Relaxed structures from a DFT study of Cr on Ti's site in TiN (Fm-3m)

They can include metastable forms and reference structures, such as a clean host or a free molecule. Learned potentials proposed many of the starting structures, and made any amorphous part.

A periodic cell (CrN64Ti63, net moment 0.5 μB), relaxed in PBEsol:
128
Lattice="0 8.4076 8.4076 8.4076 0 8.4076 8.4076 8.4076 0" pbc="T T T"
N 2.099 2.102 2.1
N 4.202 4.205 2.102
N 6.305 6.308 2.1
Ti 8.403 6.32 2.088
N 8.405 8.409 2.084
Ti 10.493 8.409 2.089
N 4.202 2.104 4.203
Ti 6.305 2.1 4.204
Ti 0 4.206 4.205
N 2.1 4.205 4.203
Ti 4.199 4.205 4.204
N 6.303 4.205 4.203
Ti 8.408 4.205 4.205
N 4.202 6.307 4.203
Ti 6.306 6.311 4.202
N 8.405 6.31 4.196
Ti 10.505 6.31 4.202
N 6.306 8.409 4.196
Ti 8.408 8.409 4.233
N 10.505 8.409 4.195
Ti 12.607 8.409 4.205
Ti 6.306 10.508 4.202
N 8.405 10.508 4.195
Ti 10.505 10.508 4.202
Ti 6.317 0.001 6.316
N 6.305 2.102 6.306
Ti 8.403 2.09 6.319
N 4.202 4.205 6.305
Ti 6.309 4.205 6.308
N 8.406 4.198 6.308
Ti 10.502 4.205 6.308
N 2.098 6.308 6.306
Ti 4.203 6.312 6.31
N 6.304 6.307 6.305
Ti 8.403 6.299 6.297
N 10.507 6.307 6.305
Ti 12.613 6.312 6.31
N 4.194 8.409 6.308
Ti 6.296 8.408 6.296
N 8.406 8.409 6.308
Ti 10.515 8.409 6.295
N 12.616 8.409 6.308
Ti 4.203 10.506 6.31
N 6.304 10.511 6.305
Ti 8.403 10.52 6.298
N 10.507 10.511 6.305
Ti 12.612 10.506 6.31
Ti 6.309 12.614 6.308
N 8.405 12.62 6.308
Ti 10.502 12.614 6.308
Cr 8.407 0.004 8.41
Ti 6.314 2.092 8.408
N 8.405 2.085 8.407
Ti 10.496 2.092 8.407
N 6.306 4.198 8.407
Ti 8.408 4.234 8.406
N 10.505 4.198 8.407
Ti 12.607 4.206 8.407
Ti 2.089 6.318 8.407
N 4.194 6.31 8.407
Ti 6.293 6.298 8.407
N 8.406 6.309 8.408
Ti 10.519 6.298 8.408
N 12.616 6.31 8.407
Ti 14.721 6.318 8.407
N 2.08 8.409 8.406
Ti 4.228 8.409 8.406
N 6.306 8.409 8.408
Ti 8.407 8.409 8.406
N 10.504 8.41 8.408
Ti 12.579 8.409 8.406
N 14.731 8.409 8.406
N 4.194 10.508 8.407
Ti 6.294 10.521 8.407
N 8.406 10.508 8.408
Ti 10.518 10.522 8.407
N 12.616 10.508 8.407
N 6.306 12.62 8.407
Ti 8.407 12.584 8.406
N 10.504 12.62 8.407
Ti 12.607 12.613 8.406
N 8.405 14.735 8.406
Ti 6.309 4.205 10.506
N 8.405 4.198 10.506
Ti 10.502 4.205 10.506
Ti 4.203 6.312 10.504
N 6.304 6.307 10.509
Ti 8.403 6.301 10.519
N 10.507 6.308 10.508
Ti 12.612 6.312 10.504
N 4.194 8.409 10.506
Ti 6.297 8.409 10.52
N 8.406 8.41 10.505
Ti 10.514 8.409 10.521
N 12.617 8.409 10.506
Ti 14.726 8.409 10.496
Ti 4.203 10.506 10.504
N 6.304 10.511 10.509
Ti 8.403 10.519 10.518
N 10.507 10.511 10.508
Ti 12.612 10.507 10.504
N 14.712 10.51 10.508
Ti 16.81 10.497 10.494
Ti 6.309 12.614 10.506
N 8.405 12.62 10.506
Ti 10.502 12.614 10.506
N 12.609 12.613 10.509
N 10.506 14.716 10.508
Ti 6.306 6.31 12.611
N 8.406 6.31 12.618
Ti 10.505 6.31 12.611
N 6.307 8.409 12.619
Ti 8.408 8.409 12.582
N 10.504 8.409 12.619
Ti 12.607 8.41 12.612
N 8.406 10.508 12.619
Ti 10.506 10.508 12.611
N 12.61 10.511 12.611
N 10.508 12.613 12.611
Ti 12.607 12.613 12.611
N 14.711 12.613 12.611
N 12.609 14.715 12.611
N 8.405 8.409 14.734
Ti 10.494 8.409 14.724
N 10.506 10.51 14.714
N 12.609 12.613 14.713
N 14.712 14.716 14.714
Ti 16.81 14.727 14.726

A periodic cell (CrN64Ti63, net moment 1.5 μB), relaxed in PBEsol:
128
Lattice="0 8.4076 8.4076 8.4076 0 8.4076 8.4076 8.4076 0" pbc="T T T"
Cr 0 0 0
Ti 2.094 2.094 0
Ti 4.204 4.204 0
Ti 6.314 6.314 0
Ti 2.094 0 2.094
Ti 0 2.094 2.094
N 2.101 2.101 2.101
N 4.204 4.204 2.101
N 6.307 6.307 2.101
Ti 8.408 6.314 2.094
Ti 6.314 8.408 2.094
N 8.408 8.408 2.08
Ti 4.204 0 4.204
N 4.204 2.101 4.204
Ti 0 4.204 4.204
N 2.101 4.204 4.204
Ti 4.204 4.204 4.204
N 6.306 4.204 4.204
Ti 8.408 4.204 4.204
N 4.204 6.306 4.204
Ti 6.308 6.308 4.202
N 8.408 6.308 4.198
Ti 10.507 6.308 4.203
Ti 4.204 8.408 4.204
N 6.308 8.408 4.198
Ti 8.408 8.408 4.228
N 10.507 8.408 4.198
Ti 6.308 10.507 4.203
N 8.408 10.507 4.198
Ti 10.507 10.507 4.202
Ti 6.314 0 6.314
N 6.307 2.101 6.307
Ti 8.408 2.094 6.314
N 4.204 4.204 6.306
Ti 6.308 4.202 6.308
N 8.408 4.198 6.308
Ti 10.507 4.203 6.308
Ti 0 6.314 6.314
N 2.101 6.307 6.307
Ti 4.202 6.308 6.308
N 6.305 6.305 6.305
Ti 8.408 6.299 6.299
N 10.51 6.305 6.305
Ti 12.613 6.308 6.308
Ti 2.094 8.408 6.314
N 4.198 8.408 6.308
Ti 6.299 8.408 6.299
N 8.408 8.408 6.308
Ti 10.516 8.408 6.299
N 12.617 8.408 6.308
Ti 4.203 10.507 6.308
N 6.305 10.51 6.305
Ti 8.408 10.516 6.299
N 10.51 10.51 6.305
Ti 12.613 10.507 6.308
Ti 6.308 12.613 6.308
N 8.408 12.617 6.308
Ti 10.507 12.613 6.308
Ti 6.314 2.094 8.408
N 8.408 2.08 8.408
Ti 4.204 4.204 8.408
N 6.308 4.198 8.408
Ti 8.408 4.228 8.408
N 10.507 4.198 8.408
Ti 2.094 6.314 8.408
N 4.198 6.308 8.408
Ti 6.299 6.299 8.408
N 8.408 6.308 8.408
Ti 10.516 6.299 8.408
N 12.617 6.308 8.408
N 2.08 8.408 8.408
Ti 4.228 8.408 8.408
N 6.308 8.408 8.408
Ti 8.408 8.408 8.408
N 10.508 8.408 8.408
Ti 12.587 8.408 8.408
N 14.735 8.408 8.408
N 4.198 10.507 8.408
Ti 6.299 10.516 8.408
N 8.408 10.508 8.408
Ti 10.516 10.516 8.408
N 12.617 10.507 8.408
N 6.308 12.617 8.408
Ti 8.408 12.587 8.408
N 10.507 12.617 8.408
N 8.408 14.735 8.408
Ti 6.308 4.203 10.507
N 8.408 4.198 10.507
Ti 10.507 4.202 10.507
Ti 4.203 6.308 10.507
N 6.305 6.305 10.51
Ti 8.408 6.299 10.516
N 10.51 6.305 10.51
Ti 12.613 6.308 10.507
N 4.198 8.408 10.507
Ti 6.299 8.408 10.516
N 8.408 8.408 10.508
Ti 10.516 8.408 10.516
N 12.617 8.408 10.507
Ti 4.202 10.507 10.507
N 6.305 10.51 10.51
Ti 8.408 10.516 10.516
N 10.51 10.51 10.51
Ti 12.613 10.507 10.507
N 14.714 10.509 10.509
Ti 6.308 12.613 10.507
N 8.408 12.617 10.507
Ti 10.507 12.613 10.507
N 12.611 12.611 10.509
N 10.509 14.714 10.509
Ti 6.308 6.308 12.613
N 8.408 6.308 12.617
Ti 10.507 6.308 12.613
N 6.308 8.408 12.617
Ti 8.408 8.408 12.587
N 10.507 8.408 12.617
Ti 6.308 10.507 12.613
N 8.408 10.507 12.617
Ti 10.507 10.507 12.613
N 12.611 10.509 12.611
N 10.509 12.611 12.611
Ti 12.611 12.611 12.611
N 14.714 12.611 12.611
N 12.611 14.714 12.611
N 8.408 8.408 14.735
N 10.509 10.509 14.714
N 12.611 12.611 14.714
N 14.714 14.714 14.714

A periodic cell (CrN64Ti63, net moment 2.1 μB), relaxed in r2SCAN:
128
Lattice="0 8.4638 8.4638 8.4638 0 8.4638 8.4638 8.4638 0" pbc="T T T"
Cr 0 0 0
Ti 2.117 2.117 0
Ti 4.232 4.232 0
Ti 6.347 6.347 0
Ti 2.117 0 2.117
Ti 0 2.117 2.117
N 2.117 2.117 2.117
N 4.232 4.232 2.116
N 6.347 6.347 2.117
Ti 8.464 6.347 2.117
Ti 6.347 8.464 2.117
N 8.464 8.464 2.09
Ti 4.232 0 4.232
N 4.232 2.116 4.232
Ti 0 4.232 4.232
N 2.116 4.232 4.232
Ti 4.232 4.232 4.232
N 6.348 4.232 4.232
Ti 8.464 4.232 4.232
N 4.232 6.348 4.232
Ti 6.351 6.351 4.23
N 8.464 6.351 4.228
Ti 10.577 6.351 4.23
Ti 4.232 8.464 4.232
N 6.351 8.464 4.228
N 10.576 8.464 4.228
Ti 6.351 10.577 4.23
N 8.464 10.576 4.228
Ti 10.577 10.577 4.23
Ti 8.464 8.464 4.258
Ti 6.347 0 6.347
N 6.347 2.117 6.347
Ti 8.464 2.117 6.347
N 4.232 4.232 6.348
Ti 0 6.347 6.347
N 2.117 6.347 6.347
N 6.347 6.347 6.347
Ti 8.464 6.341 6.341
N 10.581 6.347 6.347
Ti 2.117 8.464 6.347
Ti 6.341 8.464 6.341
Ti 10.587 8.464 6.341
N 6.347 10.581 6.347
Ti 8.464 10.587 6.341
N 10.581 10.581 6.347
Ti 6.351 4.23 6.351
N 8.464 4.228 6.351
Ti 10.577 4.23 6.351
Ti 4.23 6.351 6.351
Ti 12.698 6.351 6.351
N 4.228 8.464 6.351
N 8.464 8.464 6.352
N 12.7 8.464 6.351
Ti 4.23 10.577 6.351
Ti 12.698 10.577 6.351
Ti 6.351 12.698 6.351
N 8.464 12.7 6.351
Ti 10.577 12.698 6.351
Ti 6.347 2.117 8.464
N 8.464 2.09 8.464
Ti 4.232 4.232 8.464
N 6.351 4.228 8.464
N 10.576 4.228 8.464
Ti 8.464 4.258 8.464
Ti 2.117 6.347 8.464
Ti 6.341 6.341 8.464
Ti 10.587 6.341 8.464
N 4.228 6.351 8.464
N 8.464 6.352 8.464
N 12.7 6.351 8.464
N 2.09 8.464 8.464
Ti 4.258 8.464 8.464
N 6.352 8.464 8.464
Ti 8.464 8.464 8.464
N 10.576 8.464 8.464
Ti 12.67 8.464 8.464
N 14.837 8.464 8.464
N 4.228 10.576 8.464
Ti 6.341 10.587 8.464
N 8.464 10.576 8.464
Ti 10.587 10.587 8.464
N 12.7 10.576 8.464
N 6.351 12.7 8.464
Ti 8.464 12.67 8.464
N 10.576 12.7 8.464
N 8.464 14.837 8.464
Ti 6.351 4.23 10.577
N 8.464 4.228 10.576
Ti 10.577 4.23 10.577
N 6.347 6.347 10.581
Ti 8.464 6.341 10.587
N 10.581 6.347 10.581
Ti 4.23 6.351 10.577
Ti 12.698 6.351 10.577
N 4.228 8.464 10.576
Ti 6.341 8.464 10.587
N 8.464 8.464 10.576
Ti 10.587 8.464 10.587
N 12.7 8.464 10.576
Ti 4.23 10.577 10.577
N 6.347 10.581 10.581
Ti 8.464 10.587 10.587
N 10.581 10.581 10.581
Ti 12.698 10.577 10.577
N 14.811 10.581 10.581
Ti 6.351 12.698 10.577
N 8.464 12.7 10.576
Ti 10.577 12.698 10.577
N 12.696 12.696 10.579
N 10.581 14.811 10.581
Ti 6.351 6.351 12.698
N 8.464 6.351 12.7
Ti 10.577 6.351 12.698
N 6.351 8.464 12.7
Ti 8.464 8.464 12.67
N 10.576 8.464 12.7
Ti 6.351 10.577 12.698
N 8.464 10.576 12.7
Ti 10.577 10.577 12.698
N 12.696 10.579 12.696
N 10.579 12.696 12.696
Ti 12.696 12.696 12.696
N 14.812 12.696 12.696
N 12.696 14.812 12.696
N 8.464 8.464 14.837
N 10.581 10.581 14.811
N 12.696 12.696 14.812
N 14.811 14.811 14.811

A periodic cell (CrN64Ti63, net moment 1.8 μB), relaxed in RPBE:
128
Lattice="0 8.5473 8.5473 8.5473 0 8.5473 8.5473 8.5473 0" pbc="T T T"
Cr 0 0 0
Ti 2.133 2.133 0
Ti 4.274 4.274 0
Ti 6.414 6.414 0
Ti 2.133 0 2.133
Ti 0 2.133 2.133
N 2.137 2.137 2.137
N 4.274 4.274 2.136
N 6.41 6.41 2.137
Ti 8.547 6.414 2.133
Ti 6.414 8.547 2.133
N 8.547 8.547 2.114
Ti 4.274 0 4.274
N 4.274 2.136 4.274
Ti 0 4.274 4.274
N 2.136 4.274 4.274
Ti 4.274 4.274 4.274
N 6.411 4.274 4.274
Ti 8.547 4.274 4.274
N 4.274 6.411 4.274
Ti 6.414 6.414 4.272
N 8.547 6.414 4.269
Ti 10.681 6.414 4.272
Ti 4.274 8.547 4.274
N 6.414 8.547 4.269
Ti 8.547 8.547 4.303
N 10.681 8.547 4.269
Ti 6.414 10.681 4.272
N 8.547 10.681 4.269
Ti 10.681 10.681 4.272
Ti 6.414 0 6.414
N 6.41 2.137 6.41
Ti 8.547 2.133 6.414
N 4.274 4.274 6.411
Ti 6.414 4.272 6.414
N 8.547 4.269 6.414
Ti 10.681 4.272 6.414
Ti 0 6.414 6.414
N 2.137 6.41 6.41
Ti 4.272 6.414 6.414
N 6.409 6.409 6.409
Ti 8.547 6.403 6.403
N 10.685 6.409 6.409
Ti 12.823 6.414 6.414
Ti 2.133 8.547 6.414
N 4.269 8.547 6.414
Ti 6.403 8.547 6.403
N 8.547 8.547 6.414
Ti 10.691 8.547 6.403
N 12.826 8.547 6.414
Ti 4.272 10.681 6.414
N 6.409 10.685 6.409
Ti 8.547 10.691 6.403
N 10.685 10.685 6.409
Ti 12.823 10.681 6.414
Ti 6.414 12.823 6.414
N 8.547 12.826 6.414
Ti 10.681 12.823 6.414
Ti 6.414 2.133 8.547
N 8.547 2.114 8.547
Ti 4.274 4.274 8.547
N 6.414 4.269 8.547
Ti 8.547 4.303 8.547
N 10.681 4.269 8.547
Ti 2.133 6.414 8.547
N 4.269 6.414 8.547
Ti 6.403 6.403 8.547
N 8.547 6.414 8.547
Ti 10.691 6.403 8.547
N 12.826 6.414 8.547
N 2.114 8.547 8.547
Ti 4.303 8.547 8.547
N 6.414 8.547 8.547
Ti 8.547 8.547 8.547
N 10.681 8.547 8.547
Ti 12.792 8.547 8.547
N 14.981 8.547 8.547
N 4.269 10.681 8.547
Ti 6.403 10.691 8.547
N 8.547 10.681 8.547
Ti 10.691 10.691 8.547
N 12.826 10.681 8.547
N 6.414 12.826 8.547
Ti 8.547 12.792 8.547
N 10.681 12.826 8.547
N 8.547 14.981 8.547
Ti 6.414 4.272 10.681
N 8.547 4.269 10.681
Ti 10.681 4.272 10.681
Ti 4.272 6.414 10.681
N 6.409 6.409 10.685
Ti 8.547 6.403 10.691
N 10.685 6.409 10.685
Ti 12.823 6.414 10.681
N 4.269 8.547 10.681
Ti 6.403 8.547 10.691
N 8.547 8.547 10.681
Ti 10.691 8.547 10.691
N 12.826 8.547 10.681
Ti 4.272 10.681 10.681
N 6.409 10.685 10.685
Ti 8.547 10.691 10.691
N 10.685 10.685 10.685
Ti 12.823 10.681 10.681
N 14.957 10.684 10.684
Ti 6.414 12.823 10.681
N 8.547 12.826 10.681
Ti 10.681 12.823 10.681
N 12.821 12.821 10.684
N 10.684 14.957 10.684
Ti 6.414 6.414 12.823
N 8.547 6.414 12.826
Ti 10.681 6.414 12.823
N 6.414 8.547 12.826
Ti 8.547 8.547 12.792
N 10.681 8.547 12.826
Ti 6.414 10.681 12.823
N 8.547 10.681 12.826
Ti 10.681 10.681 12.823
N 12.821 10.684 12.821
N 10.684 12.821 12.821
Ti 12.821 12.821 12.821
N 14.958 12.821 12.821
N 12.821 14.958 12.821
N 8.547 8.547 14.981
N 10.684 10.684 14.957
N 12.821 12.821 14.958
N 14.957 14.957 14.957
